Relaxed surfaces of NbSn2O4 (P42/m)

Miller indices refer to the conventional cell with roughly a = 8.6 Å, c = 6.0 Å. A slab's termination, or an adsorbate's site, needn't be the most stable one. Unless it was free, the lattice is the bulk crystal's, which may come from another functional.

A (110) slab (8 Nb, 32 O and 16 Sn atoms), relaxed in r2SCAN:
56
Lattice="5.9013 0 0 0 12.4307 0 0 0 27.2646" pbc="T T F"
Sn 2.951 7.975 8.055
Sn 0 10.746 8.143
O 1.506 9.37 8.643
O 4.396 9.37 8.643
O 2.951 2.706 9.126
O 0 3.661 9.102
Sn 2.951 0.264 9.329
Sn 0 6.28 9.463
Nb 1.451 3.187 10.344
Nb 4.45 3.187 10.344
O 2.951 7.782 10.296
O 0 10.851 10.334
O 1.431 1.138 10.483
O 4.47 1.138 10.483
O 1.49 5.234 10.522
O 4.412 5.234 10.522
Nb 1.631 9.397 10.704
Nb 4.27 9.397 10.704
O 2.951 10.986 10.731
O 0 7.99 10.799
Sn 0 0.179 11.662
Sn 2.951 6.063 11.732
O 2.951 3.337 11.849
O 0 3.059 11.855
O 1.491 9.39 12.703
O 4.41 9.39 12.703
Sn 2.951 1.94 13.457
Sn 0 8.17 13.613
Sn 0 4.261 13.652
Sn 2.951 10.491 13.807
O 1.491 3.041 14.562
O 4.41 3.041 14.562
O 2.951 9.093 15.416
O 0 9.371 15.409
Sn 2.951 6.367 15.533
Sn 0 12.251 15.603
O 2.951 1.445 16.533
O 0 4.441 16.466
Nb 1.631 3.034 16.561
Nb 4.27 3.034 16.561
O 1.49 7.197 16.743
O 4.412 7.197 16.743
O 1.431 11.293 16.781
O 4.47 11.293 16.781
O 0 1.579 16.93
Nb 1.451 9.243 16.921
Nb 4.45 9.243 16.921
O 2.951 4.649 16.969
Sn 0 6.15 17.801
Sn 2.951 12.167 17.936
O 2.951 9.725 18.139
O 0 8.77 18.163
O 1.506 3.06 18.622
O 4.396 3.06 18.622
Sn 0 1.684 19.122
Sn 2.951 4.456 19.21

A (121) slab (16 Nb, 64 O and 32 Sn atoms), relaxed in r2SCAN:
112
Lattice="10.5871 0 0 -4.0082 13.1636 0 0 0 29.3518" pbc="T T F"
O 2.726 8.51 7.622
Sn 4.823 8.523 7.928
Sn 1.399 11.701 8.063
Sn 3.305 5.158 8.314
O 2.762 3.171 8.493
Sn 4.316 12.458 8.642
O 5.435 2.742 8.815
O 4.694 10.351 8.95
Nb 3.659 1.726 9.263
O 4.967 0.13 9.448
O 2.188 0.621 9.429
Nb 2.119 8.31 9.356
O 1.888 6.209 9.543
O 1.9 10.345 9.67
Sn -0.335 6.292 9.851
O 4.571 5.007 10.038
O 4.063 7.951 10.016
O 7.491 4.421 10.325
Nb 5.881 3.525 10.421
O 0.383 8.193 10.381
Nb 3.664 9.984 10.647
O 3.73 12.107 10.817
O 6.49 12.228 10.75
Sn -2.032 12.345 10.883
O 3.972 2.302 11.012
O 6.843 1.868 11.129
Sn 8.945 2.251 11.222
Sn 7.06 8.792 11.275
Sn 1.885 13.152 11.372
Sn 4.268 6.336 11.614
O 6.347 6.822 11.642
O -1.347 6.409 11.761
O 5.324 9.813 11.935
Sn 0.367 9.569 12.051
Sn 2.077 2.895 12.185
O 2.542 9.499 12.222
O 1.645 0.815 12.316
Nb 7.558 5.349 12.269
Nb 5.467 11.955 12.273
O 5.666 4.267 12.402
O 9.21 0.799 12.772
O 8.581 3.703 12.761
O 7.948 8.608 13.196
O -3.436 11.558 13.412
Nb -1.537 6.99 13.739
O 0.207 8.164 13.653
Nb 0.365 0.407 13.778
O 4.114 11.537 13.833
O 3.29 2.738 13.899
O 0.581 2.531 14.132
Sn 5.42 2.952 14.094
Sn 3.53 9.546 14.118
O 7.431 5.827 14.26
O -0.34 5.522 14.384
Sn 1.705 6.071 14.568
Sn -0.259 12.438 14.627
Sn 9.408 3.575 14.725
Sn 7.445 9.943 14.783
O -1.098 10.492 14.968
O 1.718 10.187 15.092
O 1.99 0.319 15.22
Sn 5.619 6.468 15.233
Sn 3.73 13.062 15.258
O 9.868 0.112 15.452
O 5.036 4.477 15.519
Nb 2.205 2.443 15.574
Nb 0.099 9.024 15.612
O -1.645 7.85 15.698
O 1.998 4.456 15.94
O 1.201 7.405 16.156
O 3.948 2.052 16.58
O 0.569 12.311 16.591
O 0.925 2.035 17.036
O 3.483 11.747 16.95
Nb 3.683 4.058 17.079
O 6.608 6.515 17.129
Nb 1.592 10.665 17.083
Sn -3.515 13.119 17.167
Sn -1.805 6.445 17.301
O 3.826 6.201 17.417
O -0.091 9.605 17.591
O 2.803 9.192 17.71
Sn 4.882 9.678 17.738
Sn 7.264 2.862 17.98
Sn 4.212 0.599 18.13
Sn 2.09 7.222 18.077
O 6.315 0.982 18.222
O 9.186 0.548 18.339
Sn 0.595 3.669 18.469
O 5.419 3.907 18.535
O 2.66 3.786 18.602
Nb 5.486 6.03 18.705
Nb 3.268 12.488 18.931
O -1.821 7.821 18.971
O 1.659 11.593 19.027
O 5.086 8.063 19.336
O 4.579 11.007 19.314
Sn -1.102 9.721 19.501
O 7.25 5.669 19.682
O 7.261 9.805 19.809
O 0.383 2.229 19.923
O 8.191 2.721 19.904
Nb 7.031 7.704 19.996
Nb 9.499 1.124 20.088
O 4.456 5.662 20.402
O 7.723 0.109 20.537
Sn 4.834 3.556 20.71
O 6.387 12.843 20.859
Sn 5.845 10.856 21.037
Sn 7.75 4.313 21.288
Sn 4.326 7.49 21.424
O 6.423 7.504 21.73

A (101) slab (12 Nb, 48 O and 24 Sn atoms), relaxed in r2SCAN:
84
Lattice="8.7898 0 0 0 10.5871 0 0 0 28.6813" pbc="T T F"
O 5.523 5.328 7.328
O 7.682 10.415 7.429
Sn 1.596 1.683 7.564
O 5.822 2.584 7.711
Sn 5.573 7.343 7.756
O 7.702 7.599 7.91
Nb 4.759 3.968 8.344
Sn 1.456 6.039 8.269
Sn 6.02 0.688 8.512
Nb 8.557 9.156 8.458
O 3.095 2.866 8.73
O 1.485 8.079 8.777
O 3.362 5.695 8.924
O 1.156 0.137 9.021
Sn 8.626 3.328 9.367
O 7.507 1.522 9.816
O 5.665 6.941 9.867
Sn 2.881 9.188 10.025
O 5.288 4.076 10.089
O 7.682 9.325 10.127
Nb 0.037 0.457 10.837
Nb 4.279 5.85 10.797
Sn 3.191 2.496 10.899
O 1.032 2.292 11.053
Sn 7.232 7.364 11.238
O 3.142 7.458 11.32
O 2.947 4.515 11.511
O 1.453 9.828 11.504
O 7.545 3.319 12.286
O 5.823 8.502 12.336
O 5.601 5.797 12.411
O 7.778 0.328 12.591
Sn 1.358 5.381 12.693
Sn 5.651 10.583 12.684
Nb 8.773 2.103 12.978
Nb 4.324 7.327 13.029
Sn 5.954 3.925 13.488
Sn 1.45 9.452 13.614
O 3.545 9.158 13.721
O 1.522 0.966 13.837
O 1.095 3.673 13.893
O 2.958 6.186 13.903
O 7.695 2.187 14.788
O 7.268 4.894 14.844
O 5.832 10.262 14.779
O 5.245 7.29 14.961
Sn 7.339 6.995 15.068
Sn 2.835 1.935 15.193
Nb 0.017 3.757 15.704
Nb 4.466 9.121 15.652
Sn 7.432 0.479 15.988
Sn 3.138 5.864 15.998
O 1.012 5.532 16.091
O 3.189 0.063 16.27
O 2.967 7.945 16.345
O 1.245 2.541 16.395
O 5.843 1.345 17.17
O 7.337 6.619 17.178
O 5.648 8.989 17.361
Sn 1.558 9.083 17.443
O 7.758 3.568 17.628
Sn 5.599 3.364 17.782
Nb 8.753 5.403 17.844
Nb 4.511 0.011 17.884
O 3.502 1.784 18.592
O 1.107 7.122 18.554
Sn 5.909 7.26 18.656
O 3.125 9.507 18.815
O 1.283 4.338 18.866
Sn 0.164 2.532 19.314
O 7.634 5.723 19.66
O 5.428 0.165 19.757
O 7.305 8.368 19.904
O 5.694 2.994 19.951
Sn 2.77 5.172 20.169
Nb 0.233 7.291 20.223
Nb 4.031 1.892 20.338
Sn 7.334 10.408 20.413
O 1.087 8.849 20.771
Sn 3.216 9.104 20.925
O 2.968 3.276 20.97
Sn 7.194 4.177 21.118
O 1.108 6.033 21.253
O 3.267 0.532 21.354

A (001) slab (8 Nb, 32 O and 16 Sn atoms), relaxed in r2SCAN:
56
Lattice="8.7898 0 0 0 8.7898 0 0 0 26.5163" pbc="T T F"
O 5.754 1.098 7.217
O 3.036 7.692 7.217
Nb 4.395 0 7.875
Sn 7.336 1.305 8.644
Sn 2.971 3.34 8.637
Sn 5.819 5.45 8.637
Sn 1.454 7.485 8.644
O 7.644 3.387 8.891
O 1.146 5.402 8.891
O 3.394 1.189 9.033
O 5.396 7.601 9.033
Nb 0 4.395 9.985
O 1.506 3.075 10.212
O 7.284 5.715 10.212
O 5.914 1.303 10.318
O 2.876 7.487 10.318
Nb 4.395 0 10.513
Sn 1.303 1.552 11.684
Sn 5.805 2.971 11.698
O 7.972 3.351 11.697
O 0.817 5.439 11.697
Sn 2.985 5.819 11.698
Sn 7.486 7.238 11.684
O 3.424 1.2 11.928
O 5.365 7.589 11.928
O 5.827 1.41 13.25
O 2.962 7.379 13.25
Nb 4.395 0 13.263
O 1.41 2.962 13.266
Nb 0 4.395 13.254
O 7.379 5.827 13.266
O 7.589 3.424 14.588
O 1.2 5.365 14.588
O 3.351 0.817 14.82
Sn 7.238 1.303 14.832
Sn 2.971 2.985 14.819
Sn 5.819 5.805 14.819
Sn 1.552 7.486 14.832
O 5.439 7.972 14.82
Nb 0 4.395 16.003
O 1.303 2.876 16.198
O 7.487 5.914 16.198
O 5.715 1.506 16.304
O 3.075 7.284 16.304
Nb 4.395 0 16.531
O 7.601 3.394 17.484
O 1.189 5.396 17.484
O 3.387 1.146 17.625
O 5.402 7.644 17.625
Sn 1.305 1.454 17.872
Sn 5.45 2.971 17.879
Sn 3.34 5.819 17.879
Sn 7.485 7.336 17.872
Nb 0 4.395 18.642
O 1.098 3.036 19.3
O 7.692 5.754 19.3

A (110) slab (16 Nb, 64 O and 32 Sn atoms), relaxed in r2SCAN:
112
Lattice="11.8026 0 0 0 12.4307 0 0 0 27.2646" pbc="T T F"
Sn 2.951 8.167 7.444
Sn 2.951 4.962 7.518
Sn 0.095 10.64 8.073
Sn 5.807 10.64 8.073
O 7.285 9.331 8.602
O 10.419 9.331 8.602
O 1.541 9.188 8.652
O 4.36 9.188 8.652
O 2.951 3.557 9.075
O 8.852 2.879 9.239
O 0.057 3.233 9.189
O 5.845 3.233 9.189
Sn 2.951 0.054 9.344
Sn 8.852 0.085 9.352
Sn 0.148 6.168 9.458
Sn 5.753 6.168 9.458
O 0.09 10.774 10.284
O 5.811 10.774 10.284
Nb 7.277 3.099 10.35
Nb 10.426 3.099 10.35
O 7.345 5.095 10.442
O 10.359 5.095 10.442
Nb 7.526 9.23 10.442
Nb 10.178 9.23 10.442
O 7.346 1.034 10.475
O 10.358 1.034 10.475
O 1.516 1.101 10.457
O 4.385 1.101 10.457
O 8.852 7.695 10.535
Nb 1.624 3.115 10.561
Nb 4.277 3.115 10.561
O 2.951 7.709 10.625
O 0.024 7.852 10.718
O 5.878 7.852 10.718
Nb 1.623 9.267 10.672
Nb 4.279 9.267 10.672
O 8.852 10.824 10.674
O 2.951 10.859 10.687
O 1.427 5.114 10.779
O 4.475 5.114 10.779
Sn 0.035 0.06 11.613
Sn 5.866 0.06 11.613
Sn 8.852 5.916 11.687
O 8.852 3.275 11.835
O 5.963 2.909 11.91
O 11.741 2.909 11.91
Sn 2.951 6.038 11.915
O 2.951 3.227 12.136
O 7.327 9.433 12.525
O 10.377 9.433 12.525
O 1.492 9.358 12.645
O 4.409 9.358 12.645
Sn 8.852 10.567 13.422
Sn 8.852 1.968 13.487
Sn 5.97 8.235 13.584
Sn 11.734 8.235 13.584
Sn 0.069 4.196 13.681
Sn 5.832 4.196 13.681
Sn 2.951 1.864 13.843
Sn 2.951 10.463 13.778
O 7.394 3.072 14.62
O 10.31 3.072 14.62
O 1.426 2.998 14.739
O 4.475 2.998 14.739
O 8.852 9.204 15.128
Sn 8.852 6.393 15.349
O 2.951 9.156 15.43
O 0.061 9.522 15.355
O 5.84 9.522 15.355
Sn 2.951 6.515 15.577
Sn 5.936 12.371 15.651
Sn 11.768 12.371 15.651
O 5.925 4.578 16.546
O 11.779 4.578 16.546
O 7.328 7.316 16.485
O 10.376 7.316 16.485
O 2.951 1.606 16.591
O 8.852 1.571 16.577
Nb 7.524 3.164 16.593
Nb 10.18 3.164 16.593
O 8.852 4.721 16.64
O 2.951 4.736 16.729
Nb 7.525 9.315 16.703
Nb 10.179 9.315 16.703
Nb 1.625 3.201 16.822
Nb 4.277 3.201 16.822
O 1.443 7.336 16.822
O 4.458 7.336 16.822
O 7.417 11.329 16.807
O 10.287 11.329 16.807
O 1.445 11.397 16.79
O 4.456 11.397 16.79
Nb 1.376 9.332 16.914
Nb 4.525 9.332 16.914
O 5.992 1.657 16.981
O 11.712 1.657 16.981
Sn 6.049 6.263 17.807
Sn 11.655 6.263 17.807
Sn 2.951 12.345 17.912
Sn 8.852 12.377 17.921
O 2.951 9.552 18.025
O 5.958 9.198 18.075
O 11.746 9.198 18.075
O 8.852 8.873 18.19
O 7.442 3.242 18.613
O 10.262 3.242 18.613
O 1.383 3.1 18.663
O 4.518 3.1 18.663
Sn 5.996 1.791 19.192
Sn 11.708 1.791 19.192
Sn 8.852 7.469 19.747
Sn 8.852 4.263 19.82

A (211) slab (16 Nb, 64 O and 32 Sn atoms), relaxed in r2SCAN with the first 56 atoms held:
112
Lattice="10.5871 0 0 4.0082 13.1636 0 0 0 30.1361" pbc="T T F"
O 3.088 3.319 12.032
O 2.353 0.243 12.12
O 13.964 12.963 12.215
O 6.015 3.053 12.55
O 10.98 7.449 12.642
Nb 3.108 5.358 12.692
Nb 5.112 11.94 12.692
Sn 6.833 1.115 12.931
O 3.226 7.411 12.931
O 6.735 10.563 12.945
Sn 8.916 7.636 13.079
O 3.982 10.341 13.145
Sn 10.325 3.859 13.384
Sn 12.455 10.566 13.37
Sn 2.859 1.8 13.495
Sn 4.989 8.508 13.481
O 0.745 2.025 13.719
Sn 6.398 4.731 13.786
O 8.579 1.804 13.919
O 12.088 4.956 13.934
Sn 8.481 11.251 13.933
Nb 10.202 0.427 14.173
O 4.334 4.918 14.222
Nb 12.206 7.009 14.173
O 9.299 9.313 14.315
O 5.358 12.567 14.649
O 12.961 12.124 14.744
O 12.226 9.048 14.832
O 10.386 6.966 15.304
O 9.651 3.89 15.392
O 6.666 3.447 15.487
O 2.726 6.701 15.821
O 7.691 11.096 15.914
Nb 8.402 2.423 15.963
Nb 10.406 9.005 15.963
O 10.025 1.046 16.217
Sn 3.544 4.763 16.203
O 10.523 11.058 16.202
O 7.271 0.825 16.417
Sn 5.626 11.283 16.35
Sn 5.157 1.05 16.642
Sn 7.036 7.506 16.656
Sn 10.157 5.448 16.766
Sn 12.286 12.155 16.752
O 8.043 5.673 16.991
Sn 3.109 8.378 17.057
Sn 1.183 1.735 17.205
O 5.29 5.451 17.191
O 8.799 8.603 17.206
Nb 6.913 4.074 17.444
Nb 8.917 10.656 17.444
O 11.631 8.565 17.494
O 6.009 12.96 17.586
O 8.648 3.05 17.921
O 5.663 2.607 18.016
O 8.936 12.695 18.104
O 6.265 2.05 7.794
Sn 5.882 4.092 7.93
O 9.514 9.301 8.663
O 10.141 12.659 8.934
O 4.177 3.935 9.222
O 6.811 9.058 9.311
Nb 6.345 1.227 9.443
O 7.335 6.443 9.536
Nb 8.616 7.987 9.59
Sn 11.001 3.414 9.861
O 6.589 3.532 9.922
Sn 5.307 7.095 9.915
Sn 10.1 10.876 10.041
Sn 2.913 0.156 10.054
O 10.001 6.827 10.059
Sn 9.728 0.852 10.387
O 4.767 1.486 10.476
O 8.06 11.46 10.455
O 5.357 11.363 10.647
Sn 8.289 4.653 10.747
Sn 11.913 7.474 10.686
O 7.651 1.109 10.908
Nb 4.729 3.625 10.947
Nb 6.689 10.081 10.875
O 2.002 5.589 11.152
O 8.542 8.88 11.287
O 4.975 5.472 11.507
O 5.659 8.448 11.517
O 6.366 7.566 18.619
O 7.05 10.542 18.629
O 3.483 7.134 18.849
O 10.022 10.424 18.984
O 10.953 1.741 19.228
Nb 7.296 12.389 19.189
Nb 5.335 5.933 19.261
Sn 3.736 11.36 19.389
O 6.668 4.65 19.489
Sn 10.699 8.54 19.451
O 3.249 1.364 19.66
Sn 8.875 1.998 19.749
O 3.965 4.554 19.681
Sn 5.104 2.694 20.082
Sn 1.925 5.138 20.095
O 12.611 9.187 20.077
Sn 6.718 8.919 20.221
O 5.436 12.482 20.214
Sn 11.611 12.6 20.275
Nb 3.409 8.027 20.546
O 4.689 9.571 20.6
Nb 1.671 1.623 20.693
O 5.214 6.956 20.825
O 7.847 12.079 20.914
O 1.884 3.355 21.202
O 2.511 6.713 21.473
Sn 6.143 11.922 22.207
O 1.752 0.8 22.342

A (221) slab (16 Nb, 64 O and 32 Sn atoms), relaxed in r2SCAN:
112
Lattice="12.4307 0 0 6.2153 13.3391 0 0 0 25.9726" pbc="T T F"
O 10.127 1.64 7.262
Sn 11.856 0.382 7.384
Sn 12.626 4.245 7.681
O 2.487 4.174 7.799
O 9.23 5.986 7.894
Sn 10.465 7.631 7.945
O 4.481 2.209 8
O 13.142 2.173 7.952
Nb 2.7 2.189 8.508
Nb 9.415 2.633 8.64
Sn 4.861 10.346 8.575
O 7.76 3.592 8.694
Sn 8.083 10.477 8.787
O 15.575 7.004 8.899
O 17.079 12.534 8.912
O 2.536 0.43 9.09
O 10.769 3.819 9.098
Sn 5.971 6.887 9.135
O 9.047 8.581 9.178
O 4.923 4.945 9.34
Nb 2.935 5.247 9.351
Sn 5.783 3.012 9.531
O 13.325 5.146 9.498
Nb 9.158 5.296 9.644
Sn 15.182 12.703 9.819
O 10.78 6.636 10.026
O 9.456 1.503 10.137
O 2.929 3.056 10.165
O 15.861 9.88 10.182
Sn 10.312 12.874 10.179
O 7.559 6.335 10.442
Sn 12.31 9.627 10.618
O 9.055 11.195 10.57
O 13.477 7.846 10.787
O 5.045 7.64 10.887
Nb 9.134 7.6 10.939
Nb 15.506 7.945 10.854
Sn 12.508 5.99 11.197
O 2.848 5.76 11.308
O 9.243 4.152 11.434
O 7.8 8.978 11.668
Sn 10.544 2.552 11.768
O 10.631 8.908 11.768
O 15.82 12.263 11.755
O 3.186 0.474 11.863
Sn 1.831 2.101 11.92
Sn 6.017 12.069 11.991
Nb 15.56 10.213 12.202
O 13.538 10.325 12.181
Nb 9.235 10.418 12.384
O 5.132 10.207 12.482
Sn 6.084 8.323 12.668
O 10.886 11.6 12.75
Sn 4.207 4.943 12.833
O 9.333 6.693 12.752
O 15.622 8.248 12.859
O 9.239 1.625 13.113
Sn 8.224 4.93 13.139
O 3.098 3.18 13.221
O 7.76 11.612 13.223
Sn 6.346 1.55 13.305
O 13.514 13.005 13.49
Nb 9.411 12.794 13.589
O 17.538 12.886 13.791
Nb 15.517 12.999 13.771
Sn 12.629 11.143 13.981
Sn 10.6 7.771 14.053
O 9.245 9.398 14.109
O 1.799 0.965 14.205
Sn 14.318 7.321 14.204
O 15.257 10.949 14.218
O 4.631 0.895 14.304
O 3.188 5.72 14.539
O 9.583 4.113 14.665
Sn 12.353 3.883 14.776
Nb 3.296 2.273 15.033
Nb 9.355 1.927 15.118
O 7.385 2.233 15.085
O 11.385 2.027 15.185
Sn 0.12 0.245 15.355
O 9.591 12.017 15.403
O 4.871 3.538 15.53
O 9.501 6.816 15.807
O 15.405 8.369 15.835
Sn 8.334 10.338 15.794
O 15.215 13.332 15.79
O 1.65 3.236 15.946
Sn 15.895 10.509 16.154
Nb 3.272 4.576 16.329
Sn 6.648 6.86 16.442
O 11.536 4.727 16.474
Nb 9.496 4.625 16.621
O 7.507 4.928 16.632
O 3.383 1.292 16.795
Sn 6.459 2.986 16.837
O 14.092 6.053 16.875
O 9.895 9.443 16.883
O 9.287 2.869 17.074
O 13.998 10.677 17.061
Sn 10.563 12.735 17.186
O 4.67 6.28 17.278
Nb 15.446 7.239 17.333
Sn 13.785 12.865 17.398
Nb 9.731 7.683 17.464
Sn 1.965 2.241 18.028
O 7.95 7.664 17.973
O 11.72 7.7 18.021
O 3.201 3.886 18.079
O 9.944 5.699 18.173
Sn 12.235 5.627 18.292
Sn 13.006 9.49 18.589
O 14.734 8.233 18.71

A (301) slab (16 Nb, 64 O and 32 Sn atoms), relaxed in r2SCAN with the first 52 atoms held:
112
Lattice="8.7898 0 0 0 19.7659 0 0 0 28.047" pbc="T T F"
O 1.038 6.505 11.643
O 3.202 16.319 11.781
O 1.405 1.343 12.012
O 2.962 11.238 11.987
Nb 0 4.778 12.117
O 7.385 7.903 12.069
Nb 4.395 14.661 12.117
O 5.828 17.773 12.094
O 7.682 2.944 12.179
O 5.266 12.721 12.392
Sn 2.879 2.783 12.504
Sn 7.368 12.599 12.639
Sn 1.422 19.115 12.784
Sn 5.911 9.165 12.919
O 3.524 18.993 13.031
O 1.108 9.004 13.244
Nb 0 7.171 13.305
O 2.962 13.941 13.328
Nb 4.395 17.053 13.305
O 5.828 0.71 13.436
O 1.405 4.045 13.353
O 7.385 10.605 13.411
O 5.588 15.395 13.641
O 7.751 5.443 13.78
Sn 3.162 11.934 13.978
Sn 1.384 15.225 13.985
Sn 7.406 2.009 14.062
Sn 5.628 5.3 14.069
O 1.038 11.79 14.267
O 3.202 1.839 14.406
O 1.405 6.629 14.636
O 2.962 16.524 14.611
Nb 4.395 0.181 14.742
O 5.828 3.293 14.719
Nb 0 10.063 14.742
O 7.385 13.189 14.693
O 7.682 8.23 14.803
O 5.266 18.007 15.016
Sn 2.879 8.069 15.128
Sn 7.368 17.885 15.263
Sn 1.422 4.635 15.408
Sn 5.911 14.451 15.543
O 3.524 4.513 15.655
Nb 4.395 2.573 15.93
Nb 0 12.456 15.93
O 1.108 14.29 15.868
O 1.405 9.331 15.978
O 7.385 15.891 16.035
O 2.962 19.226 15.952
O 5.828 5.996 16.06
O 5.588 0.915 16.266
O 7.751 10.729 16.404
Sn 8.178 2 7.523
Sn 6.138 11.535 7.612
O 7.504 0.065 7.67
O 5.329 9.691 8.006
O 0.751 1.157 9.031
Sn 4.314 15.355 8.974
O 0.92 17.972 8.971
Nb 8.185 18.953 9.17
O 7.415 2.65 9.417
O 5.755 12.323 9.439
O 3.402 10.884 9.465
O 6.938 17.641 9.532
Nb 4.569 9.151 9.643
O 5.433 7.514 9.92
Sn 7.527 7.259 10.036
Sn 2.703 17.822 10.209
O 3.513 13.799 10.316
O 2.905 8.466 10.486
Nb 0.176 1.992 10.606
Sn 6.028 3.647 10.641
Nb 4.281 12.058 10.608
O 1.058 3.62 10.687
O 5.623 15.299 10.68
O 7.377 5.273 10.791
O 7.831 0.182 10.864
O 5.45 10.126 10.973
Sn 7.268 16.464 11.241
Sn 1.451 9.921 11.295
Sn 5.533 19.763 11.426
Sn 3.194 6.638 11.578
Sn 5.596 10.596 16.469
Sn 3.257 17.237 16.621
Sn 1.522 0.77 16.806
Sn 7.339 7.313 16.752
O 3.34 7.108 17.074
O 0.959 17.052 17.183
O 1.413 11.961 17.256
O 3.166 1.935 17.367
Nb 4.509 5.176 17.439
Sn 2.761 13.587 17.406
O 7.732 13.614 17.36
Nb 8.614 15.242 17.441
O 5.885 8.768 17.561
O 5.277 3.435 17.731
Sn 6.086 19.178 17.838
Sn 1.263 9.975 18.011
O 3.356 9.72 18.127
Nb 4.221 8.083 18.404
O 1.851 19.359 18.515
O 3.035 4.911 18.608
O 5.388 6.35 18.582
O 1.374 14.584 18.63
Nb 0.605 18.047 18.877
O 8.038 16.077 19.016
Sn 4.476 1.879 19.073
O 7.87 19.028 19.076
O 3.461 7.543 20.041
Sn 2.652 5.699 20.435
O 1.286 17.169 20.377
Sn 0.612 15.234 20.524
